Relaxed structures: Fd-3m YNi2(100) on P63mc GaN(10-10)

2 cells of YNi2(100) on 3 of GaN(10-10), with [011] along [0001]; the film is strained by +3.2% and −4.9% in the plane and +1.2% along its normal. The learned potential PET-MAD placed the film on the substrate, for up to three pairs of terminations. DFT then relaxed up to 6 Å on each side of the interface, with the rest of the substrate held and the rest of the film rigid, and the same atoms of each slab alone.

The interface (42 Ga, 42 N, 28 Ni and 14 Y atoms), relaxed in r2SCAN+rVV10:
126
Lattice="0 5.1828 0 -9.5471 0 0 0 0 44.8" pbc="T T F"
N -6.364 3.224 7.131
N -3.182 3.224 7.131
N 0.001 3.224 7.131
Ga -6.366 5.015 7.395
Ga -3.183 5.015 7.395
Ga -0.001 5.015 7.395
Ga -7.954 2.605 7.936
Ga -4.772 2.605 7.936
Ga -1.59 2.605 7.936
N -7.957 0.658 8.01
N -4.774 0.658 8.01
N -1.592 0.658 8.01
N -7.955 3.223 9.856
N -4.773 3.223 9.856
N -1.59 3.223 9.856
Ga -7.957 5.163 9.91
Ga -4.774 5.163 9.91
Ga -1.592 5.163 9.91
N -6.367 0.646 10.774
N -3.184 0.646 10.774
N -0.002 0.646 10.774
Ga -9.546 2.606 10.764
Ga -6.364 2.606 10.764
Ga -3.181 2.606 10.764
Ga -6.365 0 12.612
Ga -3.182 0 12.612
Ga 0 0 12.612
N -6.365 3.23 12.612
N -3.182 3.23 12.612
N 0 3.23 12.612
N -7.956 0.639 13.531
N -4.774 0.639 13.531
N -1.591 0.639 13.531
Ga -7.956 2.591 13.531
Ga -4.774 2.591 13.531
Ga -1.591 2.591 13.531
Ga -7.956 0 15.368
Ga -4.774 0 15.368
Ga -1.591 0 15.368
N -7.956 3.23 15.368
N -4.774 3.23 15.368
N -1.591 3.23 15.368
N -6.365 0.639 16.287
N -3.182 0.639 16.287
N 0 0.639 16.287
Ga -6.365 2.591 16.287
Ga -3.182 2.591 16.287
Ga 0 2.591 16.287
Ga -6.365 0 18.124
Ga -3.182 0 18.124
Ga 0 0 18.124
N -6.365 3.23 18.124
N -3.182 3.23 18.124
N 0 3.23 18.124
N -7.956 0.639 19.043
N -4.774 0.639 19.043
N -1.591 0.639 19.043
Ga -7.956 2.591 19.043
Ga -4.774 2.591 19.043
Ga -1.591 2.591 19.043
Ga -7.956 5.168 20.83
N -7.955 3.227 20.9
N -4.778 3.225 20.897
N -1.588 3.224 20.897
Ga -4.751 5.175 20.867
Ga -1.615 5.175 20.867
N -9.537 0.652 21.716
N -6.376 0.651 21.718
N -3.183 0.63 21.8
Ga -6.365 2.596 21.844
Ga -3.183 2.581 21.835
Ga 0 2.597 21.843
Ga -9.509 5.16 23.468
Ga -6.403 5.159 23.469
N -9.535 3.227 23.716
N -6.378 3.226 23.719
N -3.183 3.225 23.662
Ga -3.184 5.173 23.662
N -4.816 0.636 24.477
N -1.551 0.637 24.473
N -7.957 0.581 24.6
Ga -4.722 2.623 24.724
Ga -1.641 2.622 24.721
Ga -7.958 2.617 24.821
Y -6.117 0.2 26.161
Y -0.258 0.195 26.16
Ni -4.441 2.914 27.155
Ni -1.946 2.914 27.151
Ni -9.096 2.805 27.272
Ni -6.837 2.811 27.278
Y -3.19 0.322 27.682
Y -7.965 0.231 28.524
Ni -5.524 1.548 28.939
Ni -0.861 1.547 28.937
Ni -5.529 4.182 28.959
Ni -0.856 4.18 28.956
Y -3.193 2.894 29.757
Y -7.967 2.834 29.933
Ni -4.365 0.288 30.736
Ni -2.02 0.288 30.735
Ni -9.196 0.272 30.858
Ni -6.737 0.273 30.859
Y -5.528 2.87 31.715
Y -0.858 2.87 31.715
Ni -7.966 1.573 32.581
Ni -3.192 1.573 32.581
Ni -7.966 4.165 32.581
Ni -3.193 4.165 32.581
Y -5.58 0.28 33.437
Y -0.806 0.28 33.437
Ni -9.147 2.871 34.368
Ni -6.789 2.87 34.368
Ni -4.373 2.871 34.368
Ni -2.015 2.87 34.368
Y -7.965 0.278 35.308
Y -3.192 0.278 35.308
Ni -5.577 1.615 36.085
Ni -0.804 1.615 36.085
Ni -5.579 4.122 36.083
Ni -0.805 4.122 36.083
Y -7.963 2.868 37.354
Y -3.189 2.868 37.354
Ni -9.147 0.277 37.689
Ni -6.777 0.276 37.688
Ni -4.374 0.277 37.689
Ni -2.003 0.276 37.688

The strained slab of Fd-3m YNi2(100) alone (28 Ni and 14 Y atoms), relaxed in r2SCAN+rVV10:
42
Lattice="0 5.1828 0 -9.5471 0 0 0 0 25.6" pbc="T T F"
Y -0.816 2.932 6.588
Y -5.582 5.037 7.634
Ni -6.827 2.766 8.521
Ni -4.337 2.765 8.522
Ni -9.157 2.944 8.708
Ni -2.007 2.943 8.712
Y -8.452 0.342 9.021
Y -2.715 0.34 9.025
Ni -5.582 1.419 10.127
Ni -5.581 4.205 10.218
Ni -0.808 1.662 10.464
Ni -0.808 4.189 10.47
Y -7.854 2.9 11.09
Y -3.309 2.899 11.092
Ni -6.772 0.292 12.03
Ni -4.391 0.291 12.03
Ni -9.139 0.318 12.106
Ni -2.023 0.317 12.106
Y -5.582 2.882 13.044
Y -0.808 2.899 13.008
Ni -7.968 1.597 13.864
Ni -3.195 1.597 13.864
Ni -7.969 4.188 13.864
Ni -3.195 4.188 13.864
Y -5.582 0.303 14.721
Y -0.808 0.303 14.721
Ni -9.149 2.894 15.651
Ni -6.791 2.894 15.651
Ni -4.376 2.894 15.651
Ni -2.017 2.894 15.651
Y -7.967 0.302 16.592
Y -3.194 0.302 16.592
Ni -5.58 1.639 17.369
Ni -0.806 1.639 17.369
Ni -5.581 4.145 17.367
Ni -0.807 4.145 17.367
Y -7.965 2.891 18.637
Y -3.191 2.891 18.637
Ni -9.149 0.3 18.972
Ni -6.779 0.299 18.972
Ni -4.376 0.3 18.972
Ni -2.005 0.299 18.972

The interface (42 Ga, 42 N, 28 Ni and 14 Y atoms), relaxed in r2SCAN+rVV10:
126
Lattice="0 5.1828 0 -9.5471 0 0 0 0 44.8" pbc="T T F"
N -6.364 3.224 6.856
N -3.182 3.224 6.856
N 0.001 3.224 6.856
Ga -6.366 5.015 7.12
Ga -3.183 5.015 7.12
Ga -0.001 5.015 7.12
N -7.957 0.658 7.734
N -4.774 0.658 7.734
N -1.592 0.658 7.734
Ga -7.954 2.605 7.66
Ga -4.772 2.605 7.66
Ga -1.59 2.605 7.66
N -7.955 3.223 9.581
N -4.773 3.223 9.581
N -1.59 3.223 9.581
Ga -7.957 5.163 9.635
Ga -4.774 5.163 9.635
Ga -1.592 5.163 9.635
N -6.367 0.646 10.498
N -3.184 0.646 10.498
N -0.002 0.646 10.498
Ga -9.546 2.606 10.488
Ga -6.364 2.606 10.488
Ga -3.181 2.606 10.488
Ga -6.365 0 12.337
Ga -3.182 0 12.337
Ga 0 0 12.337
N -6.365 3.23 12.337
N -3.182 3.23 12.337
N 0 3.23 12.337
N -7.956 0.639 13.256
N -4.774 0.639 13.256
N -1.591 0.639 13.256
Ga -7.956 2.591 13.256
Ga -4.774 2.591 13.256
Ga -1.591 2.591 13.256
Ga -7.956 0 15.093
Ga -4.774 0 15.093
Ga -1.591 0 15.093
N -7.956 3.23 15.093
N -4.774 3.23 15.093
N -1.591 3.23 15.093
N -6.365 0.639 16.012
N -3.182 0.639 16.012
N 0 0.639 16.012
Ga -6.365 2.591 16.012
Ga -3.182 2.591 16.012
Ga 0 2.591 16.012
Ga -6.365 0 17.849
Ga -3.182 0 17.849
Ga 0 0 17.849
N -6.365 3.23 17.849
N -3.182 3.23 17.849
N 0 3.23 17.849
N -7.956 0.639 18.768
N -4.774 0.639 18.768
N -1.591 0.639 18.768
Ga -7.956 2.591 18.768
Ga -4.774 2.591 18.768
Ga -1.591 2.591 18.768
Ga -4.777 0.007 20.63
N -7.948 3.233 20.592
N -4.777 3.232 20.617
N -1.612 3.233 20.599
Ga -7.941 5.18 20.587
Ga -1.621 5.182 20.593
N -0.004 0.649 21.438
N -6.38 0.638 21.544
Ga -6.37 2.585 21.523
Ga -3.19 2.587 21.54
Ga -0.004 2.589 21.466
N -3.183 0.638 21.555
Ga -0.008 5.181 23.23
N -0.001 3.246 23.282
Ga -6.422 0.023 23.414
Ga -3.163 0.026 23.438
N -6.394 3.25 23.364
N -3.182 3.249 23.389
Ga -7.982 2.573 24.249
N -8.053 0.63 24.302
N -1.522 0.638 24.284
N -4.798 0.657 24.273
Ga -4.8 2.637 24.326
Ga -1.567 2.59 24.255
Y -0.084 0.497 26.107
Ni -6.239 3.06 26.384
Y -4.982 0.444 26.475
Ni -8.597 3.099 26.518
Ni -3.772 3.078 26.483
Ni -1.441 3.117 26.582
Ni -7.402 1.738 28.096
Ni -2.612 1.726 28.129
Ni -7.4 4.427 28.093
Ni -2.62 4.462 28.127
Y -5.023 3.058 28.768
Y -0.23 3.074 28.868
Ni -8.585 0.493 29.845
Ni -6.211 0.489 29.825
Ni -3.826 0.496 29.84
Ni -1.44 0.495 29.877
Y -2.65 3.09 30.742
Y -7.376 3.089 30.751
Ni -5.011 1.79 31.62
Ni -0.237 1.79 31.62
Ni -5.011 4.382 31.62
Ni -0.237 4.382 31.62
Y -7.399 0.497 32.482
Y -2.626 0.497 32.482
Ni -8.591 3.088 33.409
Ni -6.211 3.089 33.411
Ni -3.818 3.088 33.409
Ni -1.437 3.089 33.411
Y -5.011 0.497 34.32
Y -0.238 0.497 34.32
Ni -7.399 1.817 35.247
Ni -2.625 1.817 35.247
Ni -7.4 4.359 35.246
Ni -2.626 4.359 35.246
Y -5.01 3.087 35.989
Y -0.236 3.087 35.989
Ni -8.618 0.498 36.911
Ni -6.187 0.498 36.908
Ni -3.844 0.498 36.911
Ni -1.413 0.498 36.908
Y -7.397 3.082 37.974
Y -2.624 3.082 37.974

The strained slab of Fd-3m YNi2(100) alone (28 Ni and 14 Y atoms), relaxed in r2SCAN+rVV10:
42
Lattice="0 5.1828 0 -9.5471 0 0 0 0 25.6" pbc="T T F"
Ni -8.627 3.085 7.061
Ni -6.238 3.085 7.062
Ni -3.853 3.085 7.061
Ni -1.464 3.085 7.062
Y -5.046 0.494 7.376
Y -0.272 0.494 7.376
Ni -7.433 1.74 8.647
Ni -2.659 1.74 8.647
Ni -7.433 4.431 8.647
Ni -2.659 4.431 8.647
Y -5.045 3.085 9.436
Y -0.272 3.085 9.436
Ni -8.625 0.494 10.378
Ni -6.24 0.494 10.378
Ni -3.852 0.494 10.378
Ni -1.467 0.494 10.378
Y -7.432 3.087 11.332
Y -2.659 3.087 11.332
Ni -5.046 1.789 12.177
Ni -0.272 1.789 12.177
Ni -5.046 4.381 12.177
Ni -0.273 4.381 12.177
Y -7.434 0.496 13.039
Y -2.661 0.496 13.039
Ni -8.626 3.087 13.966
Ni -6.246 3.087 13.968
Ni -3.853 3.087 13.966
Ni -1.472 3.087 13.968
Y -5.046 0.496 14.877
Y -0.273 0.496 14.877
Ni -7.434 1.816 15.804
Ni -2.66 1.816 15.804
Ni -7.435 4.357 15.803
Ni -2.661 4.357 15.803
Y -5.045 3.086 16.546
Y -0.272 3.086 16.546
Ni -8.653 0.496 17.468
Ni -6.222 0.496 17.465
Ni -3.879 0.496 17.468
Ni -1.448 0.496 17.465
Y -7.432 3.081 18.531
Y -2.659 3.081 18.531
